Relaxed structures: R-3m CsICl2(12-32) on F-43m InP(110)

2 cells of CsICl2(12-32) on 6 of InP(110), with [2-201] along [1-10]; the film is strained by +4.3% and −0.8% in the plane and −0.9% along its normal. The learned potential PET-MAD placed the film on the substrate, for up to three pairs of terminations. DFT then relaxed up to 6 Å on each side of the interface, with the rest of the substrate held and the rest of the film rigid, and the same atoms of each slab alone.

The interface (40 Cl, 20 Cs, 20 I, 66 In and 66 P atoms), relaxed in r2SCAN+rVV10:
212
Lattice="-8.3241 0 0 -4.162 -17.658 0 0 0 56" pbc="T T F"
P -10.407 -13.423 6.841
P -6.245 -13.423 6.841
P -6.245 -7.537 6.841
P -2.083 -7.537 6.841
P -6.245 -1.651 6.841
P -2.083 -1.651 6.841
In -8.327 -12.19 7.502
In -4.165 -12.19 7.502
In -8.327 -6.304 7.502
In -4.165 -6.304 7.502
In -8.327 -0.418 7.502
In -4.165 -0.418 7.502
In -10.403 -14.728 9.062
In -6.24 -14.728 9.062
In -10.403 -8.842 9.062
In -6.24 -8.842 9.062
In -6.24 -2.956 9.062
In -2.079 -2.956 9.062
P -8.322 -16.192 9.162
P -4.16 -16.192 9.162
P -8.322 -10.306 9.162
P -4.16 -10.306 9.162
P -8.322 -4.42 9.162
P -4.16 -4.42 9.162
P -10.404 -13.275 11.195
P -6.242 -13.275 11.195
P -6.242 -7.389 11.195
P -2.08 -7.389 11.195
P -6.242 -1.503 11.195
P -2.08 -1.503 11.195
In -8.322 -11.793 11.255
In -4.16 -11.793 11.255
In -8.322 -5.907 11.255
In -4.16 -5.907 11.255
In -8.322 -0.021 11.255
In -4.16 -0.021 11.255
P -8.324 -16.186 13.302
P -4.162 -16.186 13.302
In -10.405 -14.715 13.302
In -6.243 -14.715 13.302
P -8.324 -10.3 13.302
P -4.162 -10.3 13.302
In -6.243 -8.829 13.302
In -2.081 -8.829 13.302
P -8.324 -4.415 13.302
P -4.162 -4.415 13.302
In -6.243 -2.943 13.302
In -2.081 -2.943 13.302
P -10.405 -13.243 15.383
P -6.243 -13.243 15.383
In -8.324 -11.772 15.383
In -4.162 -11.772 15.383
P -6.243 -7.357 15.383
P -2.081 -7.357 15.383
In -8.324 -5.886 15.383
In -4.162 -5.886 15.383
P -6.243 -1.472 15.383
P -2.081 -1.472 15.383
In -4.162 0 15.383
In 0 0 15.383
P -8.324 -16.186 17.464
P -4.162 -16.186 17.464
In -10.405 -14.715 17.464
In -6.243 -14.715 17.464
P -8.324 -10.3 17.464
P -4.162 -10.3 17.464
In -6.243 -8.829 17.464
In -2.081 -8.829 17.464
P -8.324 -4.415 17.464
P -4.162 -4.415 17.464
In -6.243 -2.943 17.464
In -2.081 -2.943 17.464
P -10.405 -13.243 19.545
P -6.243 -13.243 19.545
In -8.324 -11.772 19.545
In -4.162 -11.772 19.545
P -6.243 -7.357 19.545
P -2.081 -7.357 19.545
In -8.324 -5.886 19.545
In -4.162 -5.886 19.545
P -6.243 -1.472 19.545
P -2.081 -1.472 19.545
In -4.162 0 19.545
In 0 0 19.545
P -8.324 -16.186 21.626
P -4.162 -16.186 21.626
In -10.405 -14.715 21.626
In -6.243 -14.715 21.626
P -8.324 -10.3 21.626
P -4.162 -10.3 21.626
In -6.243 -8.829 21.626
In -2.081 -8.829 21.626
P -8.324 -4.415 21.626
P -4.162 -4.415 21.626
In -6.243 -2.943 21.626
In -2.081 -2.943 21.626
In -12.462 -17.627 23.717
P -10.405 -13.253 23.724
P -6.25 -13.266 23.734
In -8.327 -11.763 23.722
In -4.171 -11.776 23.708
P -6.243 -7.418 23.737
P -2.089 -7.384 23.737
In -8.308 -5.933 23.678
In -4.185 -5.926 23.681
P -6.253 -1.48 23.724
P -2.068 -1.442 23.672
In -4.178 -0.003 23.674
In -2.078 -3.085 25.607
P -8.3 -16.13 25.737
P -4.227 -4.388 25.732
P -4.122 -16.17 25.802
P -8.358 -10.292 25.814
P -4.179 -10.337 25.838
P -8.295 -4.455 25.789
In -6.189 -14.661 25.912
In -10.391 -14.631 25.9
In -6.259 -8.846 25.897
In -2.13 -8.816 25.896
In -6.28 -2.88 25.874
In -4.293 -0.356 27.35
In -4.157 -12.237 27.543
In -8.381 -6.307 27.529
In -4.254 -6.073 27.603
P -2.002 -1.464 27.573
In -8.265 -12.046 27.656
In -8.149 -0.058 27.812
P -6.258 -7.512 28.059
P -2.202 -7.464 28.064
P -6.241 -13.475 28.151
P -10.347 -13.42 28.152
P -6.218 -1.666 28.152
Cl -2 -2.782 29.184
Cl -7.552 -10.705 29.928
Cl -4.501 -4.931 30.117
I -4.917 -16.628 30.173
I -8.428 -8.473 30.939
Cs -9.508 -16.371 30.95
Cs -4.143 -8.264 31.125
I -6.157 -3.393 31.624
Cl -9.291 -6.231 31.78
Cl -3.282 -13.713 31.922
Cl -7.188 -14.491 32.045
I -4.57 -11.765 32.784
Cs -2.46 -3.189 32.823
Cs -8.817 -11.881 33.009
Cl -7.496 -1.919 33.114
Cl -5.904 -9.707 33.735
Cl -4.222 -0.231 33.919
Cl -2.253 -8.837 34.083
Cs -5.423 -15.569 34.564
I -3.462 -6.707 34.729
I -9.62 -15.785 34.765
Cs -7.585 -6.882 34.836
Cl -4.696 -4.545 35.373
Cl -10.793 -13.671 35.575
Cl -7.078 -12.714 35.874
Cl -9.159 -3.885 35.874
I -8.246 -10.578 36.669
Cs -4.083 -10.576 36.669
Cs -6.164 -1.748 36.669
I -2.003 -1.749 36.669
Cl -7.331 -17.27 37.461
Cl -9.412 -8.441 37.461
Cl -11.968 -16.435 37.793
Cl -5.725 -7.606 37.793
Cs -8.974 -14.297 38.587
I -4.812 -14.299 38.587
I -6.893 -5.47 38.587
Cs -2.731 -5.468 38.587
Cl -5.979 -12.162 39.38
Cl -8.06 -3.333 39.38
Cl -10.616 -11.327 39.711
Cl -4.372 -2.498 39.711
Cs -7.621 -9.189 40.506
I -3.459 -9.191 40.506
I -5.54 -0.362 40.506
Cs -1.378 -0.36 40.506
Cl -10.869 -15.883 41.299
Cl -4.626 -7.054 41.299
Cl -7.182 -15.047 41.63
Cl -9.263 -6.218 41.63
I -8.35 -12.912 42.424
Cs -4.187 -12.91 42.425
Cs -6.268 -4.081 42.425
I -2.107 -4.082 42.424
Cl -9.516 -10.775 43.217
Cl -3.273 -1.946 43.217
Cl -5.829 -9.939 43.549
Cl -7.91 -1.11 43.549
I -4.911 -16.638 44.329
I -6.992 -7.809 44.329
Cs -9.044 -16.669 44.415
Cs -2.801 -7.84 44.415
Cl -6.077 -14.502 45.145
Cl -8.158 -5.673 45.145
Cl -10.697 -13.636 45.454
Cl -4.454 -4.807 45.454
Cs -7.859 -11.558 46.263
Cs -1.616 -2.729 46.263
I -3.644 -11.574 46.365
I -5.725 -2.745 46.365
Cl -4.925 -9.563 47.215
Cl -7.006 -0.734 47.215
Cl -6.991 -17.409 47.562
Cl -9.072 -8.58 47.562
Cs -4.109 -15.288 47.977
Cs -6.19 -6.459 47.977
I -8.321 -15.347 48.371
I -2.078 -6.518 48.371
Cl -9.617 -13.283 49.065
Cl -3.373 -4.454 49.065

The strained slab of R-3m CsICl2(12-32) alone (40 Cl, 20 Cs and 20 I atoms), relaxed in r2SCAN+rVV10:
80
Lattice="-8.3241 0 0 -4.162 -17.658 0 0 0 33.6" pbc="T T F"
Cl -6.95 -10.181 7.332
Cl -0.713 -1.349 7.338
I -8.246 -8.134 8.045
I -6.167 -16.96 8.056
Cs -10.377 -17.008 8.386
Cs -4.131 -8.182 8.38
Cl -7.505 -14.89 8.873
Cl -9.588 -6.064 8.859
Cl -3.343 -13.895 9.165
Cl -5.426 -5.073 9.161
I -4.618 -11.879 10.009
I -6.7 -3.056 10.007
Cs -8.724 -11.886 10.086
Cs -2.482 -3.063 10.086
Cl -5.885 -9.812 10.924
Cl -7.967 -0.99 10.924
Cl -2.18 -8.954 11.236
Cl -4.268 -0.129 11.238
Cs -5.467 -15.636 11.925
Cs -7.538 -6.805 11.914
I -9.607 -15.656 12.039
I -3.357 -6.824 12.037
Cl -10.776 -13.526 12.807
Cl -4.529 -4.695 12.805
Cl -7.072 -12.714 13.133
Cl -9.153 -3.885 13.133
I -8.24 -10.578 13.928
Cs -4.077 -10.577 13.928
Cs -6.159 -1.748 13.928
I -1.997 -1.749 13.928
Cl -7.325 -17.271 14.721
Cl -9.407 -8.442 14.721
Cl -11.963 -16.435 15.052
Cl -5.719 -7.606 15.052
Cs -8.968 -14.297 15.847
I -4.806 -14.299 15.846
I -6.887 -5.47 15.846
Cs -2.725 -5.468 15.847
Cl -5.973 -12.162 16.639
Cl -8.054 -3.333 16.639
Cl -10.61 -11.327 16.971
Cl -4.367 -2.498 16.971
Cs -7.615 -9.189 17.765
I -3.454 -9.191 17.765
I -5.535 -0.362 17.765
Cs -1.372 -0.36 17.765
Cl -10.863 -15.883 18.558
Cl -4.62 -7.054 18.558
Cl -7.176 -15.048 18.889
Cl -9.257 -6.219 18.889
I -8.344 -12.912 19.683
Cs -4.182 -12.91 19.684
Cs -6.263 -4.081 19.684
I -2.101 -4.083 19.683
Cl -9.511 -10.775 20.477
Cl -3.268 -1.946 20.477
Cl -5.824 -9.939 20.808
Cl -7.905 -1.11 20.808
I -4.905 -16.639 21.588
I -6.986 -7.809 21.588
Cs -9.039 -16.669 21.674
Cs -2.796 -7.84 21.674
Cl -6.071 -14.502 22.404
Cl -8.152 -5.673 22.404
Cl -10.692 -13.636 22.713
Cl -4.449 -4.807 22.713
Cs -7.853 -11.559 23.522
Cs -1.61 -2.729 23.522
I -3.638 -11.575 23.624
I -5.719 -2.745 23.624
Cl -4.919 -9.563 24.474
Cl -7 -0.734 24.474
Cl -6.986 -17.41 24.821
Cl -9.067 -8.581 24.821
Cs -4.103 -15.288 25.236
Cs -6.184 -6.459 25.236
I -8.315 -15.347 25.631
I -2.072 -6.518 25.631
Cl -9.611 -13.283 26.324
Cl -3.368 -4.454 26.324
